Relaxed structures: Fm-3m SrS(100) on I4/mmm Ba2SnO4(001)

1 cell of SrS(100) on 1 of Ba2SnO4(001), with [01-1] along [010]; the film is strained by −2.7% and −2.7% in the plane and +1.1% along its normal. The learned potential PET-MAD placed the film on the substrate, for up to three pairs of terminations. DFT then relaxed up to 6 Å on each side of the interface, with the rest of the substrate held and the rest of the film rigid, and the same atoms of each slab alone.

The interface (6 Ba, 12 O, 6 S, 3 Sn and 6 Sr atoms), relaxed in r2SCAN+rVV10:
33
Lattice="4.1438 0 0 0 4.1438 0 0 0 50.4" pbc="T T F"
O 4.139 0.004 7.543
Ba 2.072 2.072 7.641
O 2.069 0.001 9.585
Sn 4.14 0.001 9.583
O 4.142 2.074 9.586
Ba 2.067 2.071 11.528
O 4.143 0.005 11.652
O 2.072 2.072 14.148
Ba 0 0 14.273
O 2.072 0 16.219
O 0 2.072 16.219
Sn 2.072 2.072 16.219
Ba 0 0 18.165
O 2.072 2.072 18.29
O 0.002 0.002 20.796
Ba 2.073 2.072 20.907
O 2.074 0.001 22.844
O 0.002 2.073 22.844
Sn 0.002 0.001 22.869
Ba 2.074 2.074 24.735
O 0.002 0.001 24.948
Sr 0.002 0.001 27.6
S 2.074 2.073 27.769
S 0.003 0.001 30.703
Sr 2.075 2.073 30.747
Sr 0.002 0.001 33.76
S 2.074 2.073 33.76
S 0.002 0.001 36.804
Sr 2.074 2.073 36.804
S 2.078 2.078 39.833
Sr 0.006 0.004 39.85
Sr 2.079 2.076 42.823
S 0.008 0.006 42.865

The strained slab of Fm-3m SrS(100) alone (6 S and 6 Sr atoms), relaxed in r2SCAN+rVV10:
12
Lattice="4.1438 0 0 0 4.1438 0 0 0 28.8" pbc="T T F"
S 2.078 2.076 6.817
Sr 0.006 0.003 6.861
S 0.002 0.004 9.849
Sr 2.074 2.075 9.831
Sr 0.001 0.001 12.877
S 2.073 2.072 12.877
S 0.001 0.001 15.921
Sr 2.073 2.072 15.921
Sr 0.005 0.004 18.968
S 2.077 2.078 18.95
Sr 2.079 2.076 21.94
S 0.007 0.005 21.983
